Relaxed point defects in CaTi3O7 (P21/m)

Each is one defect in a periodic cell, named by the atoms that it adds and removes. Nearby atoms may have rearranged, and its site needn't be the most stable one. Unless it was free, the lattice is the bulk crystal's, which may come from another functional.

One interstitial H atom (Ca8HO56Ti24, charge +1), loosely relaxed in r2SCAN:
89
Lattice="0.7646 7.4668 -6.5474 0.7646 -7.4668 -6.5474 -10.6606 0 -0.0016" pbc="T T T"
O -8.498 0.945 -12.005
O -2.793 0.941 -11.601
Ti -2.292 -0.912 -11.486
O -0.482 -0.836 -11.492
Ti -4.783 0.917 -11.086
O -4.289 -0.938 -10.775
Ti -8.339 -2.795 -10.207
Ti -8.361 0.922 -10.203
O -6.377 -2.799 -10.142
O -6.407 0.933 -10.133
O -8.687 -0.931 -9.913
O -8.724 2.802 -9.916
O 0.329 -2.791 -9.76
O 0.334 0.945 -9.655
Ti -0.019 2.802 -9.655
O -1.992 2.8 -9.573
O -1.966 -0.936 -9.49
Ti 0.001 -0.933 -9.415
O -4.053 -2.8 -8.864
O -4.065 0.933 -8.877
O -4.064 4.666 -8.878
Ti -3.591 -4.667 -8.573
Ti -3.615 2.799 -8.586
Ti -3.604 -0.93 -8.543
O -5.587 -4.669 -8.056
O -7.882 -2.818 -8.135
Ti -6.075 -2.806 -8.146
O -5.613 -0.935 -8.069
Ti -6.084 0.935 -8.126
O -7.886 0.954 -8.1
O -5.578 2.798 -8.068
O -7.885 4.644 -8.102
Ti -6.083 4.661 -8.127
O 0.14 -4.669 -7.646
O 0.128 -0.961 -7.61
O -0.143 2.804 -7.611
H -1.139 2.803 -7.506
O -2.808 2.8 -6.989
O -2.882 -4.664 -6.935
O -2.91 -0.932 -6.912
O -2.91 6.525 -6.913
Ca -8.363 -4.669 -6.673
Ca -8.351 -0.958 -6.688
Ca -8.45 2.799 -6.692
Ca -8.352 6.554 -6.688
Ca -0.762 -6.514 -6.456
Ca -0.763 -2.822 -6.46
Ca -0.727 0.793 -6.273
Ca -0.73 4.81 -6.267
O -6.236 -6.551 -6.167
O -6.234 -2.788 -6.169
O -6.175 0.934 -6.165
O -6.174 4.66 -6.167
O -9.262 -2.812 -5.46
O -9.222 0.915 -5.476
O -9.223 4.685 -5.475
Ti -3.127 -4.668 -4.99
O -1.246 -4.666 -4.98
O -3.554 -2.809 -5.049
O -3.473 0.93 -5.036
Ti -3.007 2.799 -4.966
O -1.212 2.8 -4.992
O -3.473 4.668 -5.032
Ti -3.055 -0.955 -4.939
O -1.245 -1.028 -4.947
Ti -5.544 -2.786 -4.54
Ti -5.5 0.94 -4.534
Ti -5.499 4.659 -4.534
O -5.079 -4.668 -4.255
O -5.053 -0.93 -4.228
O -5.029 2.799 -4.222
Ti -9.122 -2.783 -3.66
Ti -9.103 0.935 -3.66
O -7.169 -2.797 -3.586
O -7.141 0.937 -3.595
O -9.449 -0.933 -3.367
O -9.444 2.802 -3.41
O -0.434 0.926 -3.215
O -0.429 -2.808 -3.113
O -2.712 2.795 -2.968
O -2.729 -0.928 -2.943
Ti -0.761 -0.935 -2.868
Ti -0.741 2.8 -2.903
O -4.817 0.932 -2.314
Ti -4.367 -0.939 -1.996
O -8.647 0.947 -1.588
Ti -6.839 0.935 -1.598
O -6.377 -0.935 -1.521
O -0.636 -0.908 -1.062

One interstitial H atom (Ca8HO56Ti24, charge -1), relaxed in r2SCAN:
89
Lattice="0.7646 7.4668 -6.5474 0.7646 -7.4668 -6.5474 -10.6606 0 -0.0016" pbc="T T T"
O -8.517 0.895 -12.032
O -2.825 0.975 -11.607
Ti -2.346 -0.87 -11.516
O -0.518 -0.873 -11.528
Ti -4.942 1.123 -11.187
O -4.296 -0.938 -10.746
Ti -8.357 -2.786 -10.217
O -6.399 -2.804 -10.156
Ti -8.373 0.924 -10.227
O -6.446 0.729 -10.098
O -8.67 2.799 -9.964
O -8.72 -0.938 -9.903
O 0.311 -2.794 -9.752
O 0.335 0.94 -9.661
O -1.988 -0.908 -9.514
Ti -0.031 -0.932 -9.452
O -1.927 2.778 -9.488
Ti 0.022 2.809 -9.427
O -4.073 -2.805 -8.866
O -4.098 0.951 -8.896
O -4.03 4.659 -8.867
Ti -3.599 -4.664 -8.564
Ti -3.646 -0.907 -8.607
Ti -3.595 2.793 -8.585
Ti -6.079 -2.808 -8.151
Ti -6.1 0.925 -8.153
Ti -6.078 4.666 -8.17
O -7.887 -2.816 -8.128
O -5.624 -0.941 -8.076
O -7.906 0.964 -8.1
O -5.623 2.799 -8.121
O -7.883 4.665 -8.142
O -5.607 -4.687 -8.027
O 0.109 -4.653 -7.641
O 0.086 -0.952 -7.638
O 0.134 2.848 -7.616
O -2.951 -0.884 -6.956
O -2.892 -4.664 -6.939
O -2.933 2.782 -6.936
O -2.951 6.566 -6.946
Ca -8.384 -4.669 -6.673
Ca -8.411 -0.93 -6.732
Ca -8.381 2.82 -6.68
Ca -8.327 6.546 -6.693
Ca -0.757 -6.538 -6.455
Ca -0.759 -2.809 -6.404
Ca -0.759 0.954 -6.449
Ca -0.748 4.709 -6.369
O -6.107 -6.917 -6.299
O -6.149 -2.73 -6.203
O -6.17 0.941 -6.184
O -6.179 4.724 -6.204
O -9.25 -2.781 -5.496
O -9.26 0.938 -5.496
O -9.236 4.701 -5.48
H -6.862 -5.12 -5.097
O -3.456 -2.789 -5.055
Ti -3.021 -4.67 -4.95
O -1.21 -4.697 -4.973
Ti -3.026 -0.922 -4.997
O -1.223 -0.91 -5.006
O -3.501 0.95 -5.018
Ti -3.049 2.82 -4.971
O -1.242 2.805 -4.992
O -3.503 4.689 -5.047
Ti -5.512 -2.788 -4.557
Ti -5.504 0.951 -4.545
Ti -5.508 4.72 -4.55
O -5.029 -0.933 -4.251
O -4.944 -4.601 -4.181
O -5.055 2.817 -4.241
Ti -9.113 -2.794 -3.691
Ti -9.122 0.943 -3.685
O -7.151 -2.78 -3.63
O -7.162 0.944 -3.637
O -9.442 -0.925 -3.404
O -9.46 2.812 -3.423
O -0.42 -2.794 -3.204
O -0.431 0.939 -3.165
O -2.709 -0.927 -2.971
O -2.726 2.81 -2.964
Ti -0.753 -0.932 -2.897
Ti -0.761 2.807 -2.899
O -4.822 0.944 -2.352
Ti -4.363 -0.937 -2.05
O -6.359 -0.966 -1.71
Ti -6.839 0.91 -1.615
O -8.65 0.953 -1.596
O -0.633 -0.944 -1.091

One interstitial H atom (Ca16HO112Ti48, atomic moments summing to 0.6 μB), relaxed in r2SCAN:
177
Lattice="-1.5293 0 13.0947 9.8959 -7.4668 6.549 9.8959 7.4668 6.549" pbc="T T T"
O 2.737 0.872 2.957
O 5.064 -2.8 4.226
O 5.067 0.932 4.233
Ti 5.52 -0.934 4.542
Ti 5.517 2.801 4.538
O 3.518 -0.937 5.028
O 1.24 0.931 4.975
Ti 3.039 0.929 4.951
O 3.502 2.801 4.996
O 6.193 -4.667 6.173
O 6.202 -0.938 6.176
O 6.19 2.8 6.176
Ca 0.749 -0.931 6.414
Ca 8.364 -2.795 6.681
Ca 8.381 0.933 6.684
Ca 8.38 4.666 6.684
O 2.936 0.938 6.922
O 10.529 -6.535 7.616
O 10.53 -2.795 7.617
O 10.544 0.937 7.622
O 10.544 4.665 7.622
Ti 6.093 -4.666 8.149
O 7.892 -4.666 8.12
O 5.62 -2.799 8.079
O 7.892 -0.93 8.123
O 5.619 0.934 8.079
O 7.892 2.8 8.121
Ti 6.093 -0.932 8.151
Ti 6.093 2.8 8.151
H 12.462 -4.686 8.405
Ti 3.614 -2.8 8.554
Ti 3.615 0.934 8.557
O 4.066 -0.933 8.866
O 4.067 2.8 8.871
Ti 10.656 -6.533 9.421
Ti 10.658 -2.798 9.421
Ti 10.66 0.934 9.43
Ti 10.66 4.668 9.43
O 12.632 -2.741 9.505
O 1.969 0.936 9.495
O 12.629 0.929 9.497
O 12.629 4.671 9.498
O 10.333 -4.666 9.73
O 10.331 -0.933 9.71
O 10.335 2.801 9.714
O 10.33 6.535 9.71
O 8.693 -6.533 9.932
O 8.693 -2.799 9.932
O 8.692 0.934 9.934
O 8.691 4.667 9.935
O 6.398 -4.666 10.146
O 6.398 -0.932 10.147
O 6.397 2.801 10.148
Ti 8.364 -4.666 10.216
Ti 8.366 -0.933 10.216
Ti 8.365 2.8 10.217
Ti 8.365 6.533 10.216
O 4.302 -2.8 10.772
O 14.962 -2.797 10.781
O 4.3 0.935 10.775
O 14.96 0.935 10.775
Ti 4.752 -0.934 11.087
Ti 15.415 -0.932 11.091
Ti 4.752 2.8 11.09
Ti 15.41 2.801 11.088
O 11.136 -2.795 11.524
Ti 12.934 -2.794 11.5
O 2.75 -0.937 11.547
O 0.477 0.923 11.525
Ti 2.277 0.932 11.492
O 11.134 0.932 11.523
Ti 12.934 0.934 11.495
O 11.134 4.671 11.524
Ti 12.934 4.668 11.495
O 13.414 -0.928 11.576
O 2.744 2.801 11.573
O 13.406 2.801 11.563
O 8.478 -4.667 12.024
O 8.482 -0.935 12.024
O 8.481 2.8 12.024
O 8.482 6.534 12.024
O 5.431 -4.667 12.719
O 5.43 -0.933 12.723
O 16.097 -0.929 12.724
O 5.429 2.8 12.725
Ca 10.646 -4.666 12.95
Ca -0.016 -0.934 12.964
Ca 10.645 -0.932 12.962
Ca 10.647 2.801 12.959
Ca 7.614 -2.801 13.231
Ca 7.615 0.932 13.232
Ca 18.259 0.928 13.229
Ca 7.615 4.667 13.232
O 12.832 -2.802 13.47
O 2.203 0.888 13.462
O 12.83 0.939 13.47
O 12.829 4.664 13.47
O 9.779 -6.526 14.169
O 9.779 -2.804 14.169
O 9.779 0.936 14.167
O 9.779 4.667 14.167
O 4.853 -2.801 14.623
O 15.514 -2.8 14.628
O 4.86 0.932 14.635
O 15.516 0.933 14.628
Ti 5.323 -4.667 14.692
O 7.125 -4.667 14.666
Ti 5.332 -0.935 14.699
O 7.13 -0.935 14.668
Ti 15.988 -0.934 14.7
O 17.788 -0.936 14.671
Ti 5.332 2.8 14.701
O 7.13 2.8 14.669
Ti 2.848 -2.799 15.102
Ti 13.511 -2.8 15.106
Ti 2.856 0.925 15.103
Ti 13.511 0.935 15.103
O 3.312 -0.936 15.423
O 13.962 -0.933 15.415
O 3.316 2.8 15.426
O 13.964 2.8 15.416
Ti 9.897 -6.531 15.976
Ti 9.897 -2.8 15.976
O 11.865 -2.802 16.044
Ti 9.897 0.935 15.975
O 11.864 0.937 16.042
Ti 9.897 4.668 15.975
O 11.864 4.664 16.043
O 9.57 -4.666 16.279
O 9.571 -0.933 16.254
O 9.571 2.801 16.259
O 9.571 6.535 16.255
O 7.929 -6.532 16.479
O 7.929 -2.8 16.479
O 7.928 0.934 16.48
O 7.929 4.668 16.48
O 5.625 -4.666 16.685
O 5.637 -0.937 16.696
O 16.294 -0.932 16.696
O 5.637 2.802 16.699
Ti 7.59 -4.667 16.752
Ti 7.603 -0.933 16.763
Ti 7.604 2.8 16.765
Ti 7.603 6.534 16.763
O 14.196 -2.8 17.323
O 14.198 0.935 17.32
Ti 14.648 -0.932 17.636
Ti 14.648 2.801 17.634
Ti 12.172 -2.797 18.041
Ti 12.169 0.934 18.038
Ti 12.169 4.667 18.039
O 10.373 -2.788 18.073
O 12.646 -0.928 18.096
O 10.37 0.933 18.07
O 12.644 2.801 18.112
O 10.369 4.669 18.071
O 7.679 -4.667 18.562
O 7.719 -0.933 18.571
O 7.72 2.8 18.572
O 7.718 6.533 18.571
O 15.326 -0.934 19.271
Ca 9.827 -4.665 19.44
Ca 9.882 -0.93 19.513
Ca 9.884 2.801 19.508
Ca 17.51 0.933 19.779
O 12.097 -2.753 20.011
O 12.067 0.929 20.016
O 12.067 4.675 20.016
O 14.755 -2.799 21.182
Ti 15.227 -0.932 21.248
O 17.026 -0.931 21.217
O 14.749 0.934 21.172
Ti 12.75 -2.791 21.652
Ti 12.744 0.933 21.651
O 13.206 -0.931 21.972
O 13.193 2.8 21.96
O 15.532 -0.928 23.245
